Relaxed crystal structures

LiGaGe2Se6 (Cc), relaxed in HSEsol:
{"group": "Cc", "cell": {"a": 7.121, "b": 12.388, "c": 12.193, "beta": 104.32}, "sites": [["Li", "4a", 0, 0.2006, 0], ["Ga", "4a", 0.0721, 0.1296, 0.6063], ["Ge", "4a", 0.2318, 0.005, 0.8811], ["Ge", "4a", 0.4415, 0.2551, 0.8229], ["Se", "4a", 0.0264, 0.4279, 0.3536], ["Se", "4a", 0.2316, 0.0327, 0.0697], ["Se", "4a", 0.259, 0.2932, 0.6393], ["Se", "4a", 0.2607, 0.1793, 0.3357], ["Se", "4a", 0.2907, 0.3334, 0.9543], ["Se", "4a", 0.4533, 0.4176, 0.2679]]}

LiGaSi2Se6 (Cc), relaxed in HSEsol:
{"group": "Cc", "cell": {"a": 7.1, "b": 12.078, "c": 12.035, "beta": 103.88}, "sites": [["Li", "4a", 0, 0.2005, 0], ["Ga", "4a", 0.0757, 0.1317, 0.6091], ["Si", "4a", 0.226, 0.0066, 0.8816], ["Si", "4a", 0.438, 0.2573, 0.8254], ["Se", "4a", 0.01, 0.4264, 0.3502], ["Se", "4a", 0.2379, 0.0326, 0.0679], ["Se", "4a", 0.264, 0.2985, 0.6465], ["Se", "4a", 0.2492, 0.1778, 0.3396], ["Se", "4a", 0.2939, 0.3334, 0.9556], ["Se", "4a", 0.456, 0.4182, 0.2729]]}

LiGaGe2Te6 (Cc), relaxed in HSEsol:
{"group": "Cc", "cell": {"a": 7.622, "b": 13.407, "c": 13.222, "beta": 104.99}, "sites": [["Li", "4a", 0, 0.2004, 0], ["Ga", "4a", 0.072, 0.1282, 0.603], ["Ge", "4a", 0.2342, 0.0058, 0.8812], ["Ge", "4a", 0.4393, 0.2576, 0.8186], ["Te", "4a", 0.0353, 0.4254, 0.3554], ["Te", "4a", 0.2396, 0.0347, 0.0726], ["Te", "4a", 0.2489, 0.297, 0.6323], ["Te", "4a", 0.2673, 0.1787, 0.3329], ["Te", "4a", 0.2826, 0.3385, 0.9493], ["Te", "4a", 0.4461, 0.4187, 0.2629]]}

LiInGe2Se6 (Cc), relaxed in HSEsol:
{"group": "Cc", "cell": {"a": 7.216, "b": 12.422, "c": 12.402, "beta": 103.1}, "sites": [["Li", "4a", 0, 0.2015, 0], ["In", "4a", 0.0706, 0.1318, 0.6156], ["Ge", "4a", 0.2307, 0.0133, 0.8938], ["Ge", "4a", 0.4371, 0.2647, 0.8275], ["Se", "4a", 0.0149, 0.4194, 0.3554], ["Se", "4a", 0.2417, 0.0429, 0.0802], ["Se", "4a", 0.2717, 0.305, 0.6466], ["Se", "4a", 0.2554, 0.1712, 0.3486], ["Se", "4a", 0.277, 0.3388, 0.9546], ["Se", "4a", 0.4499, 0.4137, 0.2909]]}

LiGaSn2Se6 (Cc), relaxed in HSEsol:
{"group": "Cc", "cell": {"a": 7.326, "b": 13.114, "c": 12.547, "beta": 104.67}, "sites": [["Li", "4a", 0, 0.2011, 0], ["Ga", "4a", 0.0664, 0.1287, 0.606], ["Sn", "4a", 0.2416, 0.001, 0.8841], ["Sn", "4a", 0.4472, 0.2482, 0.8252], ["Se", "4a", 0.0536, 0.4335, 0.364], ["Se", "4a", 0.2085, 0.0304, 0.0751], ["Se", "4a", 0.2596, 0.2798, 0.631], ["Se", "4a", 0.2762, 0.1836, 0.3346], ["Se", "4a", 0.2898, 0.3296, 0.9611], ["Se", "4a", 0.4593, 0.4096, 0.2669]]}

LiInSn2Se6 (Cc), relaxed in HSEsol:
{"group": "Cc", "cell": {"a": 7.421, "b": 13.14, "c": 12.763, "beta": 103.43}, "sites": [["Li", "4a", 0, 0.1994, 0], ["In", "4a", 0.0677, 0.1305, 0.6159], ["Sn", "4a", 0.2436, 0.0086, 0.897], ["Sn", "4a", 0.446, 0.2571, 0.8294], ["Se", "4a", 0.0438, 0.4262, 0.3637], ["Se", "4a", 0.2216, 0.0406, 0.0865], ["Se", "4a", 0.2719, 0.292, 0.6394], ["Se", "4a", 0.2745, 0.1766, 0.3488], ["Se", "4a", 0.2795, 0.3319, 0.9623], ["Se", "4a", 0.457, 0.4087, 0.2885]]}
